Relaxed structures from a DFT study of C at the coincidence interface of Ru(0001) with two sheets of graphene

They can include metastable forms and reference structures, such as a clean host or a free molecule. Learned potentials proposed many of the starting structures, and made any amorphous part.

A periodic cell (CRu96), relaxed in r2SCAN+rVV10:
97
Lattice="10.7872 0 0 -5.3936 9.342 0 0 0 12.7525" pbc="T T T"
Ru 2.616 6.183 1.028
Ru 5.489 6.183 1.029
Ru 4.053 8.67 1.028
Ru 0.001 1.559 1.07
Ru 2.702 1.565 1.072
Ru 5.404 1.564 1.071
Ru 8.105 1.559 1.07
Ru -1.341 3.898 1.068
Ru 1.356 3.905 1.069
Ru 4.053 3.864 1.052
Ru 6.75 3.905 1.07
Ru -2.694 6.23 1.07
Ru 0.014 6.23 1.07
Ru -4.007 8.586 1.052
Ru -1.341 8.566 1.071
Ru 1.326 8.586 1.052
C 4.052 7.013 2.134
Ru 1.356 0.778 3.199
Ru 4.052 0.785 3.2
Ru 6.748 0.778 3.198
Ru 9.446 0.819 3.216
Ru 0.01 3.118 3.196
Ru 2.71 3.124 3.198
Ru 5.394 3.124 3.198
Ru 8.095 3.119 3.197
Ru 1.325 5.439 3.216
Ru 4.052 5.355 3.24
Ru 6.779 5.439 3.216
Ru -1.341 5.459 3.197
Ru -2.696 7.795 3.198
Ru 0.012 7.795 3.199
Ru 2.615 7.842 3.239
Ru 5.489 7.842 3.24
Ru 0.009 1.567 5.328
Ru 2.703 1.564 5.325
Ru 5.402 1.563 5.325
Ru 8.097 1.566 5.328
Ru -1.341 3.898 5.32
Ru 1.353 3.895 5.328
Ru 6.752 3.895 5.328
Ru -2.685 6.233 5.329
Ru 0.004 6.233 5.329
Ru 2.696 6.229 5.342
Ru 5.409 6.229 5.341
Ru -1.341 8.568 5.325
Ru 4.053 8.578 5.342
Ru 4.053 3.883 5.355
Ru -4.024 8.577 5.355
Ru 1.342 8.577 5.354
Ru 4.052 0.785 7.448
Ru 9.446 0.788 7.449
Ru 0.005 3.121 7.447
Ru 8.099 3.121 7.447
Ru -1.341 5.454 7.447
Ru 1.352 5.454 7.449
Ru 4.052 5.455 7.45
Ru 6.752 5.454 7.449
Ru 2.703 7.792 7.449
Ru 5.402 7.792 7.449
Ru 1.357 0.788 7.452
Ru 6.747 0.788 7.452
Ru 2.702 3.117 7.452
Ru 5.403 3.117 7.452
Ru -2.686 7.791 7.452
Ru 0.003 7.792 7.453
Ru 0.01 1.566 9.568
Ru 2.706 1.562 9.574
Ru 5.4 1.562 9.573
Ru 8.096 1.566 9.568
Ru -1.341 3.898 9.573
Ru 1.354 3.895 9.568
Ru 4.053 3.895 9.572
Ru 6.752 3.895 9.568
Ru -2.685 6.233 9.568
Ru 0.004 6.234 9.568
Ru 2.704 6.233 9.571
Ru 5.402 6.233 9.571
Ru -4.034 8.571 9.571
Ru -1.341 8.572 9.573
Ru 1.353 8.571 9.571
Ru 4.053 8.57 9.571
Ru 1.359 0.788 11.692
Ru 4.052 0.785 11.701
Ru 6.747 0.788 11.692
Ru 9.446 0.8 11.665
Ru 0.009 3.119 11.696
Ru 2.703 3.116 11.692
Ru 5.402 3.117 11.692
Ru 8.097 3.12 11.695
Ru 1.342 5.448 11.665
Ru 4.053 5.447 11.679
Ru 6.763 5.448 11.666
Ru -1.341 5.457 11.695
Ru -2.686 7.792 11.691
Ru 0.003 7.792 11.692
Ru 2.696 7.796 11.679
Ru 5.409 7.797 11.679

A periodic cell (CRu95), relaxed in r2SCAN+rVV10:
96
Lattice="10.7872 0 0 -5.3936 9.342 0 0 0 12.7525" pbc="T T T"
C -0.796 1.758 0.656
Ru 3.01 1.108 1.513
Ru 5.696 1.113 1.51
Ru 4.377 3.446 1.509
Ru 1.71 3.461 1.524
Ru 7.054 3.454 1.522
Ru -2.383 5.8 1.51
Ru 0.32 5.775 1.511
Ru 3.015 5.786 1.51
Ru 5.723 5.778 1.509
Ru -3.724 8.13 1.513
Ru -1.016 8.114 1.511
Ru 1.677 8.125 1.511
Ru 4.378 8.081 1.524
Ru 8.373 1.066 1.552
Ru -1.004 3.505 1.552
Ru 4.372 0.329 3.638
Ru 9.796 0.331 3.645
Ru 1.635 0.355 3.619
Ru 0.344 2.643 3.644
Ru 3.024 2.664 3.627
Ru 5.718 2.67 3.642
Ru 1.674 5.01 3.641
Ru 4.37 5.005 3.637
Ru 7.065 5.005 3.642
Ru -2.367 7.341 3.637
Ru 0.329 7.337 3.639
Ru 3.018 7.336 3.641
Ru 5.724 7.34 3.627
Ru 7.049 0.33 3.654
Ru 8.419 2.667 3.654
Ru -1.03 5.021 3.654
Ru 1.672 3.445 5.749
Ru 4.372 8.121 5.749
Ru 0.326 1.111 5.758
Ru 3.018 1.106 5.753
Ru 5.716 1.113 5.766
Ru 8.42 1.106 5.757
Ru -1.015 3.446 5.757
Ru 4.372 3.446 5.758
Ru 7.071 3.445 5.762
Ru -2.374 5.786 5.765
Ru 0.329 5.783 5.764
Ru 3.026 5.78 5.762
Ru 5.72 5.783 5.758
Ru -3.716 8.124 5.753
Ru -1.023 8.117 5.759
Ru 1.675 8.115 5.764
Ru 1.677 0.331 7.879
Ru 4.371 0.333 7.887
Ru 7.069 0.331 7.883
Ru 9.769 0.329 7.887
Ru 0.332 2.667 7.888
Ru 3.027 2.663 7.876
Ru 5.723 2.668 7.886
Ru 8.422 2.665 7.887
Ru -1.02 5.004 7.883
Ru 1.679 5.005 7.883
Ru 4.375 5.002 7.887
Ru 7.071 5.002 7.885
Ru -2.371 7.341 7.887
Ru 0.328 7.338 7.887
Ru 3.024 7.335 7.883
Ru 5.727 7.337 7.876
Ru 0.339 1.104 10
Ru 3.022 1.11 10.017
Ru 5.721 1.111 10.007
Ru 8.417 1.101 10.005
Ru 1.696 3.449 9.98
Ru 4.378 3.439 10.014
Ru 7.076 3.443 10.002
Ru -1.013 3.451 10.005
Ru -2.369 5.782 10.007
Ru 0.33 5.78 10.008
Ru 3.024 5.781 10.009
Ru 5.729 5.781 10.013
Ru -3.718 8.118 10.018
Ru -1.019 8.116 10.012
Ru 1.679 8.115 10.008
Ru 4.379 8.099 9.98
Ru 1.675 0.333 12.137
Ru 4.371 0.331 12.135
Ru 7.045 0.324 12.125
Ru 9.775 0.28 12.126
Ru 0.378 2.686 12.126
Ru 3.018 2.664 12.145
Ru 5.731 2.668 12.137
Ru 8.403 2.675 12.14
Ru -1.025 5.028 12.126
Ru 1.672 4.994 12.132
Ru 4.371 5.005 12.13
Ru 7.074 4.995 12.137
Ru -2.368 7.34 12.136
Ru 0.334 7.335 12.132
Ru 3.031 7.345 12.133
Ru 5.719 7.344 12.145

A periodic cell (C65Ru91), relaxed in r2SCAN+rVV10 with the first 45 atoms held:
156
Lattice="9.4387 2.3355 0 -6.7419 7.0064 0 -5.3935 1.557 21.6788" pbc="T T T"
C 0.652 2.34 15.32
C -6.762 7.011 15.32
C -4.403 7.597 15.32
C -5.752 7.985 15.275
C -1.706 1.754 15.358
C -3.054 2.145 15.386
C -0.696 2.728 15.373
C 3.01 2.925 15.358
C 1.661 3.314 15.373
C -3.391 3.509 15.397
C 5.372 3.507 15.397
C -4.739 3.899 15.386
C 4.023 3.898 15.386
C -5.076 5.262 15.358
C 3.686 5.261 15.397
C -6.424 5.65 15.373
C -4.065 6.236 15.373
C -8.11 7.398 15.373
C -3.393 8.57 15.373
C -1.033 4.089 15.487
C -2.381 4.481 15.474
C 1.326 4.673 15.488
C 2.339 5.649 15.474
C -2.72 5.847 15.488
C 2.005 7.013 15.487
C -2.046 8.182 15.487
C 0.319 8.764 15.488
C -1.033 9.153 15.474
C -0.021 5.062 15.56
C -0.358 6.428 15.624
C -1.71 6.819 15.56
C 0.657 7.403 15.56
Ru -3.054 1.765 18.671
Ru -7.096 4.091 18.667
Ru -4.411 4.089 18.671
Ru -1.71 4.089 18.667
Ru 1.001 4.087 18.668
Ru 3.694 4.088 18.671
Ru -8.449 6.44 18.668
Ru -5.756 6.429 18.675
Ru -3.065 6.421 18.668
Ru -0.358 6.428 18.653
Ru -7.097 8.766 18.675
Ru -4.402 8.759 18.675
Ru -1.707 8.768 18.667
Ru -0.358 0.203 1.163
Ru -1.706 2.539 1.16
Ru 0.991 2.54 1.171
Ru 3.688 2.54 1.159
Ru 6.384 2.539 1.165
Ru -3.053 4.874 1.159
Ru -0.357 4.873 1.169
Ru 2.338 4.873 1.166
Ru 5.035 4.873 1.155
Ru -4.404 7.21 1.16
Ru -1.704 7.21 1.162
Ru 0.991 7.206 1.16
Ru 3.688 7.205 1.16
Ru 0.991 0.981 3.294
Ru -3.056 3.316 3.294
Ru -0.358 3.317 3.303
Ru 2.34 3.319 3.3
Ru 5.038 3.319 3.299
Ru 7.731 3.314 3.297
Ru -4.4 5.651 3.289
Ru -1.706 5.654 3.294
Ru 0.99 5.654 3.303
Ru 3.69 5.651 3.293
Ru -3.053 7.988 3.297
Ru -0.36 7.99 3.3
Ru 2.342 7.988 3.298
Ru -1.715 2.534 5.398
Ru 0.995 2.538 5.421
Ru 3.695 2.541 5.399
Ru 6.386 2.546 5.442
Ru -3.059 4.87 5.419
Ru -0.359 4.875 5.423
Ru 2.344 4.877 5.425
Ru 5.042 4.88 5.424
Ru -7.102 7.207 5.42
Ru -4.4 7.206 5.416
Ru -1.714 7.212 5.423
Ru 0.993 7.217 5.397
Ru 3.691 7.211 5.42
Ru -0.412 3.279 7.539
Ru 2.397 3.29 7.539
Ru -4.402 5.655 7.547
Ru 0.995 5.727 7.548
Ru -5.747 7.973 7.528
Ru -1.686 1.002 7.567
Ru -3.021 3.312 7.567
Ru 5.015 3.316 7.558
Ru -1.727 5.659 7.569
Ru 3.696 5.678 7.558
Ru -3.059 8.016 7.552
Ru -0.345 7.972 7.563
Ru 2.328 7.976 7.56
C 0.965 4.101 8.816
Ru -5.736 4.888 9.624
Ru -3.085 4.881 9.604
Ru 5.042 4.883 9.572
Ru -7.095 7.181 9.605
Ru -4.386 7.228 9.576
Ru -1.698 7.23 9.57
Ru 0.981 7.249 9.618
Ru -0.336 9.55 9.599
Ru -1.749 2.521 9.686
Ru 3.761 2.514 9.683
Ru 0.989 2.434 9.827
Ru 2.428 4.921 9.816
Ru -0.492 4.959 9.776
C 4.935 4.807 11.813
C -4.483 7.503 11.827
C -4.85 8.892 11.85
C -1.811 1.694 11.91
C 2.912 2.861 11.898
C 5.274 3.424 11.865
C -5.188 5.18 11.905
C -5.521 6.543 11.854
C -6.89 6.928 11.89
C -7.207 8.305 11.912
C -2.484 9.447 11.927
C -0.127 10.023 11.928
C 0.546 2.297 11.978
C -2.126 3.062 12.032
C -3.48 3.448 11.952
C -3.805 4.807 11.989
C 3.564 5.198 11.976
C -6.214 4.225 12.074
C 2.55 4.237 12.057
C -7.894 5.96 12.228
C -3.145 7.123 12.169
C -2.139 8.085 12.213
C 0.219 3.648 12.323
C -1.123 4.033 12.32
C -2.809 5.771 12.276
C 0.205 8.683 12.277
C 1.223 4.616 12.414
C 1.889 6.947 12.359
C -1.47 5.39 12.484
C -0.802 7.721 12.469
C 0.894 5.973 12.579
C -0.46 6.364 12.629
Ru -4.404 2.537 20.711
Ru -1.708 2.539 20.713
Ru -5.752 4.87 20.708
Ru -3.056 4.871 20.706
Ru -0.357 4.873 20.705
Ru 2.34 4.872 20.709
Ru -9.797 7.208 20.712
Ru -7.101 7.207 20.708
Ru -4.402 7.203 20.706
Ru -1.706 7.205 20.701
Ru 0.989 7.207 20.707
Ru -5.75 9.545 20.71
Ru -3.051 9.541 20.713

A periodic cell (C65Ru91), relaxed in r2SCAN+rVV10 with the first 45 atoms held:
156
Lattice="9.4387 2.3355 0 -6.7419 7.0064 0 -5.3935 1.557 21.6788" pbc="T T T"
C 0.652 2.34 15.32
C -6.762 7.011 15.32
C -4.403 7.597 15.32
C -5.752 7.985 15.275
C -1.706 1.754 15.358
C -3.054 2.145 15.386
C -0.696 2.728 15.373
C 3.01 2.925 15.358
C 1.661 3.314 15.373
C -3.391 3.509 15.397
C 5.372 3.507 15.397
C -4.739 3.899 15.386
C 4.023 3.898 15.386
C -5.076 5.262 15.358
C 3.686 5.261 15.397
C -6.424 5.65 15.373
C -4.065 6.236 15.373
C -8.11 7.398 15.373
C -3.393 8.57 15.373
C -1.033 4.089 15.487
C -2.381 4.481 15.474
C 1.326 4.673 15.488
C 2.339 5.649 15.474
C -2.72 5.847 15.488
C 2.005 7.013 15.487
C -2.046 8.182 15.487
C 0.319 8.764 15.488
C -1.033 9.153 15.474
C -0.021 5.062 15.56
C -0.358 6.428 15.624
C -1.71 6.819 15.56
C 0.657 7.403 15.56
Ru -3.054 1.765 18.671
Ru -7.096 4.091 18.667
Ru -4.411 4.089 18.671
Ru -1.71 4.089 18.667
Ru 1.001 4.087 18.668
Ru 3.694 4.088 18.671
Ru -8.449 6.44 18.668
Ru -5.756 6.429 18.675
Ru -3.065 6.421 18.668
Ru -0.358 6.428 18.653
Ru -7.097 8.766 18.675
Ru -4.402 8.759 18.675
Ru -1.707 8.768 18.667
Ru -0.356 0.198 1.157
Ru -1.706 2.536 1.156
Ru 0.993 2.533 1.167
Ru 3.687 2.535 1.169
Ru 6.383 2.534 1.158
Ru -3.055 4.87 1.155
Ru -0.357 4.87 1.159
Ru 2.342 4.87 1.155
Ru 5.037 4.868 1.151
Ru -4.4 7.207 1.17
Ru -1.705 7.207 1.156
Ru 0.993 7.204 1.165
Ru 3.689 7.204 1.159
Ru 0.992 0.975 3.3
Ru -3.054 3.311 3.288
Ru -0.359 3.312 3.287
Ru 2.34 3.315 3.298
Ru 5.039 3.313 3.287
Ru 7.731 3.312 3.289
Ru -4.399 5.643 3.287
Ru -1.704 5.641 3.294
Ru 0.99 5.649 3.295
Ru 3.694 5.646 3.296
Ru -3.051 7.983 3.299
Ru -0.351 7.985 3.295
Ru 2.344 7.978 3.297
Ru -1.71 2.529 5.417
Ru 0.99 2.534 5.411
Ru 3.696 2.54 5.417
Ru 6.39 2.539 5.423
Ru -3.051 4.86 5.42
Ru -0.359 4.863 5.417
Ru 2.348 4.879 5.391
Ru 5.04 4.87 5.423
Ru -7.109 7.196 5.389
Ru -4.401 7.191 5.413
Ru -1.689 7.196 5.373
Ru 0.998 7.205 5.434
Ru 3.697 7.192 5.427
Ru -0.375 3.316 7.539
Ru 2.339 3.378 7.521
Ru -5.8 7.948 7.499
Ru -2.985 7.941 7.496
Ru -1.684 0.971 7.561
Ru -3.042 3.309 7.568
Ru 5.05 3.308 7.563
Ru -4.392 5.627 7.556
Ru 1.004 5.622 7.565
Ru 3.673 5.633 7.576
Ru -1.714 5.662 7.578
Ru -0.376 7.983 7.568
Ru 2.365 7.993 7.553
C -4.341 8.762 8.765
Ru -1.704 2.525 9.628
Ru -5.758 4.842 9.637
Ru -3.05 4.88 9.628
Ru -0.366 4.88 9.572
Ru 5.049 4.876 9.594
Ru -7.105 7.161 9.604
Ru -1.644 7.178 9.607
Ru 0.993 7.187 9.565
Ru -0.324 9.533 9.617
Ru 2.332 4.896 9.652
Ru 0.921 2.573 9.77
Ru -4.402 7.142 9.834
Ru 3.797 2.581 9.876
C -4.389 2.666 11.847
C -6.781 7.131 11.85
C -0.353 1.504 11.887
C -1.702 1.898 11.919
C 3.029 3.059 11.949
C -5.058 5.382 11.918
C 3.683 5.398 11.939
C -5.393 6.754 11.871
C 0.661 2.496 11.962
C -3.364 3.65 12.019
C 5.385 3.623 11.952
C -6.095 4.431 11.979
C 2.665 4.443 12.009
C -4.362 7.708 12.007
C -9.457 7.895 11.996
C -4.727 9.088 11.952
C -2.366 9.636 12.048
C -2.017 3.263 12.102
C -3.687 5.005 12.08
C -7.783 6.166 12.188
C 1.993 7.15 12.248
C 0.328 3.854 12.278
C 1.334 4.822 12.329
C 0.315 8.885 12.286
C -1.014 4.231 12.359
C -2.697 5.968 12.421
C -3.034 7.322 12.371
C -2.031 8.291 12.399
C 1.002 6.177 12.481
C -0.687 7.921 12.524
C -1.357 5.582 12.561
C -0.345 6.559 12.627
Ru -4.401 2.535 20.712
Ru -1.709 2.539 20.707
Ru -5.752 4.868 20.708
Ru -3.054 4.867 20.705
Ru -0.358 4.871 20.698
Ru 2.34 4.871 20.71
Ru -9.797 7.208 20.704
Ru -7.103 7.206 20.711
Ru -4.402 7.203 20.709
Ru -1.704 7.204 20.705
Ru 0.989 7.205 20.706
Ru -5.748 9.543 20.709
Ru -3.051 9.539 20.71

A periodic cell (C65Ru91), relaxed in r2SCAN+rVV10 with the first 45 atoms held:
156
Lattice="9.4387 2.3355 0 -6.7419 7.0064 0 -5.3935 1.557 21.6788" pbc="T T T"
C 0.652 2.34 15.32
C -6.762 7.011 15.32
C -4.403 7.597 15.32
C -5.752 7.985 15.275
C -1.706 1.754 15.358
C -3.054 2.145 15.386
C -0.696 2.728 15.373
C 3.01 2.925 15.358
C 1.661 3.314 15.373
C -3.391 3.509 15.397
C 5.372 3.507 15.397
C -4.739 3.899 15.386
C 4.023 3.898 15.386
C -5.076 5.262 15.358
C 3.686 5.261 15.397
C -6.424 5.65 15.373
C -4.065 6.236 15.373
C -8.11 7.398 15.373
C -3.393 8.57 15.373
C -1.033 4.089 15.487
C -2.381 4.481 15.474
C 1.326 4.673 15.488
C 2.339 5.649 15.474
C -2.72 5.847 15.488
C 2.005 7.013 15.487
C -2.046 8.182 15.487
C 0.319 8.764 15.488
C -1.033 9.153 15.474
C -0.021 5.062 15.56
C -0.358 6.428 15.624
C -1.71 6.819 15.56
C 0.657 7.403 15.56
Ru -3.054 1.765 18.671
Ru -7.096 4.091 18.667
Ru -4.411 4.089 18.671
Ru -1.71 4.089 18.667
Ru 1.001 4.087 18.668
Ru 3.694 4.088 18.671
Ru -8.449 6.44 18.668
Ru -5.756 6.429 18.675
Ru -3.065 6.421 18.668
Ru -0.358 6.428 18.653
Ru -7.097 8.766 18.675
Ru -4.402 8.759 18.675
Ru -1.707 8.768 18.667
Ru -0.358 0.196 1.167
Ru -1.709 2.534 1.168
Ru 0.988 2.535 1.167
Ru 3.689 2.536 1.168
Ru 6.383 2.533 1.162
Ru -3.053 4.87 1.162
Ru -0.359 4.872 1.174
Ru 2.338 4.871 1.161
Ru 5.035 4.869 1.166
Ru -4.401 7.206 1.167
Ru -1.703 7.205 1.174
Ru 0.989 7.203 1.174
Ru 3.688 7.203 1.168
Ru 0.991 0.975 3.302
Ru -3.056 3.31 3.308
Ru -0.36 3.311 3.299
Ru 2.339 3.312 3.303
Ru 5.035 3.312 3.308
Ru 7.731 3.309 3.303
Ru -4.401 5.646 3.302
Ru -1.705 5.646 3.312
Ru 0.99 5.647 3.312
Ru 3.689 5.646 3.308
Ru -3.054 7.984 3.299
Ru -0.359 7.98 3.312
Ru 2.34 7.98 3.299
Ru -1.706 2.524 5.432
Ru 0.993 2.532 5.426
Ru 3.682 2.534 5.432
Ru 6.384 2.534 5.411
Ru -3.057 4.864 5.411
Ru -0.357 4.866 5.439
Ru 2.341 4.865 5.411
Ru 5.036 4.866 5.446
Ru -7.102 7.202 5.426
Ru -4.402 7.199 5.426
Ru -1.707 7.201 5.44
Ru 0.991 7.202 5.44
Ru 3.693 7.205 5.432
Ru -5.751 7.978 7.541
Ru -1.72 0.958 7.569
Ru -3.032 3.326 7.562
Ru -0.36 3.291 7.561
Ru 2.334 3.327 7.569
Ru 5.04 3.279 7.561
Ru -4.384 5.637 7.569
Ru -1.749 5.615 7.582
Ru 1.037 5.62 7.583
Ru 3.66 5.654 7.562
Ru -3.068 7.988 7.56
Ru -0.361 8.029 7.581
Ru 2.354 7.985 7.56
C -0.357 6.422 8.908
Ru -1.729 2.512 9.635
Ru 0.976 2.514 9.597
Ru 3.686 2.554 9.635
Ru -3.101 4.84 9.644
Ru 2.383 4.833 9.646
Ru -5.726 4.853 9.635
Ru 5.036 4.864 9.558
Ru -7.081 7.192 9.595
Ru -4.407 7.218 9.594
Ru -0.354 9.587 9.644
Ru -0.365 4.723 9.85
Ru -1.823 7.274 9.854
Ru 1.116 7.262 9.854
C 0.655 2.351 11.84
C -4.408 2.521 11.818
C -5.422 6.604 11.832
C -6.793 6.991 11.837
C -4.39 7.563 11.835
C -7.107 8.364 11.833
C -4.741 8.943 11.831
C -1.714 1.75 11.873
C 3.015 2.909 11.872
C -3.388 3.503 11.919
C 5.371 3.481 11.911
C -6.113 4.278 11.949
C -5.087 5.239 11.874
C 3.669 5.249 11.916
C -2.382 9.508 11.941
C -2.034 3.118 11.951
C 2.652 4.292 11.973
C -3.708 4.862 11.975
C -9.472 7.75 11.968
C 0.317 3.717 12.116
C -7.807 6.014 12.109
C -3.037 7.172 12.106
C -1.027 4.108 12.176
C 1.964 6.99 12.17
C -2.026 8.139 12.162
C 1.324 4.677 12.287
C -2.711 5.82 12.283
C 0.297 8.742 12.28
C -1.376 5.443 12.495
C 0.983 6.021 12.495
C -0.697 7.775 12.489
C -0.363 6.413 12.639
Ru -4.403 2.534 20.72
Ru -1.706 2.538 20.711
Ru -5.755 4.869 20.711
Ru -3.056 4.868 20.714
Ru -0.359 4.872 20.707
Ru 2.34 4.87 20.714
Ru -9.798 7.207 20.715
Ru -7.101 7.206 20.71
Ru -4.404 7.204 20.71
Ru -1.704 7.204 20.707
Ru 0.988 7.204 20.708
Ru -5.75 9.541 20.71
Ru -3.052 9.539 20.711

A periodic cell (C65Ru91), relaxed in r2SCAN+rVV10 with the first 45 atoms held:
156
Lattice="9.4387 2.3355 0 -6.7419 7.0064 0 -5.3935 1.557 21.6788" pbc="T T T"
C 0.652 2.34 15.32
C -6.762 7.011 15.32
C -4.403 7.597 15.32
C -5.752 7.985 15.275
C -1.706 1.754 15.358
C -3.054 2.145 15.386
C -0.696 2.728 15.373
C 3.01 2.925 15.358
C 1.661 3.314 15.373
C -3.391 3.509 15.397
C 5.372 3.507 15.397
C -4.739 3.899 15.386
C 4.023 3.898 15.386
C -5.076 5.262 15.358
C 3.686 5.261 15.397
C -6.424 5.65 15.373
C -4.065 6.236 15.373
C -8.11 7.398 15.373
C -3.393 8.57 15.373
C -1.033 4.089 15.487
C -2.381 4.481 15.474
C 1.326 4.673 15.488
C 2.339 5.649 15.474
C -2.72 5.847 15.488
C 2.005 7.013 15.487
C -2.046 8.182 15.487
C 0.319 8.764 15.488
C -1.033 9.153 15.474
C -0.021 5.062 15.56
C -0.358 6.428 15.624
C -1.71 6.819 15.56
C 0.657 7.403 15.56
Ru -3.054 1.765 18.671
Ru -7.096 4.091 18.667
Ru -4.411 4.089 18.671
Ru -1.71 4.089 18.667
Ru 1.001 4.087 18.668
Ru 3.694 4.088 18.671
Ru -8.449 6.44 18.668
Ru -5.756 6.429 18.675
Ru -3.065 6.421 18.668
Ru -0.358 6.428 18.653
Ru -7.097 8.766 18.675
Ru -4.402 8.759 18.675
Ru -1.707 8.768 18.667
Ru -0.355 0.199 1.16
Ru -1.704 2.536 1.167
Ru 0.993 2.535 1.163
Ru 3.692 2.535 1.166
Ru 6.386 2.535 1.16
Ru -3.049 4.868 1.168
Ru -0.357 4.869 1.169
Ru 2.343 4.869 1.16
Ru 5.041 4.87 1.153
Ru -4.398 7.205 1.162
Ru -1.702 7.203 1.16
Ru 0.995 7.201 1.161
Ru 3.694 7.204 1.162
Ru 0.997 0.973 3.299
Ru -3.05 3.311 3.303
Ru -0.35 3.311 3.303
Ru 2.346 3.313 3.298
Ru 5.041 3.309 3.297
Ru 7.736 3.308 3.291
Ru -4.396 5.646 3.291
Ru -1.701 5.646 3.304
Ru 0.999 5.647 3.295
Ru 3.694 5.646 3.297
Ru -3.05 7.984 3.302
Ru -0.351 7.982 3.296
Ru 2.347 7.98 3.292
Ru -1.699 2.526 5.418
Ru 1.009 2.529 5.401
Ru 3.695 2.534 5.441
Ru 6.394 2.53 5.422
Ru -3.052 4.867 5.426
Ru -0.344 4.867 5.421
Ru 2.357 4.87 5.427
Ru 5.036 4.862 5.399
Ru -7.09 7.2 5.415
Ru -4.401 7.201 5.422
Ru -1.701 7.21 5.396
Ru 1.003 7.204 5.418
Ru 3.696 7.198 5.425
Ru -3.088 3.267 7.542
Ru -0.3 3.277 7.526
Ru -1.698 5.714 7.544
Ru -5.745 7.998 7.542
Ru 2.352 7.973 7.546
Ru -1.691 0.956 7.551
Ru 2.325 3.308 7.563
Ru 5.058 3.314 7.564
Ru 3.715 5.65 7.571
Ru -4.416 5.654 7.561
Ru 1.019 5.656 7.567
Ru -3.035 7.965 7.562
Ru -0.367 7.968 7.573
C -1.716 4.103 8.821
Ru 3.725 2.531 9.631
Ru 2.363 4.845 9.607
Ru 5.022 4.844 9.618
Ru -7.085 7.18 9.577
Ru -4.387 7.237 9.603
Ru -1.692 7.24 9.613
Ru 0.996 7.201 9.585
Ru -0.344 9.521 9.604
Ru 1.024 2.515 9.663
Ru -5.775 4.859 9.658
Ru -1.702 2.406 9.808
Ru -3.173 4.925 9.821
Ru -0.244 4.939 9.758
C 1.865 2.063 11.837
C -5.545 6.734 11.836
C -6.92 7.115 11.82
C -0.501 1.493 11.862
C 0.521 2.483 11.911
C -4.529 2.646 11.854
C 2.885 3.034 11.865
C -6.242 4.41 11.925
C 2.519 4.419 11.923
C -5.207 5.368 11.878
C 3.541 5.376 11.882
C -4.508 7.685 11.877
C -1.847 1.879 11.966
C -3.508 3.632 12.017
C 5.239 3.606 11.969
C -3.83 4.997 12.037
C -9.605 7.877 12.028
C -2.516 9.627 11.992
C -7.925 6.147 12.146
C -2.163 3.248 12.156
C 0.183 3.836 12.245
C 1.844 7.13 12.188
C 1.188 4.806 12.266
C -3.182 7.31 12.271
C -2.18 8.276 12.309
C 0.171 8.865 12.27
C -1.159 4.212 12.409
C -2.84 5.959 12.378
C 0.857 6.159 12.449
C -0.835 7.901 12.486
C -1.502 5.566 12.583
C -0.491 6.543 12.619
Ru -4.402 2.535 20.716
Ru -1.706 2.538 20.712
Ru -5.753 4.868 20.709
Ru -3.053 4.868 20.709
Ru -0.357 4.871 20.704
Ru 2.341 4.871 20.708
Ru -9.795 7.206 20.706
Ru -7.101 7.204 20.706
Ru -4.401 7.202 20.708
Ru -1.703 7.205 20.706
Ru 0.991 7.206 20.701
Ru -5.748 9.542 20.713
Ru -3.049 9.539 20.714
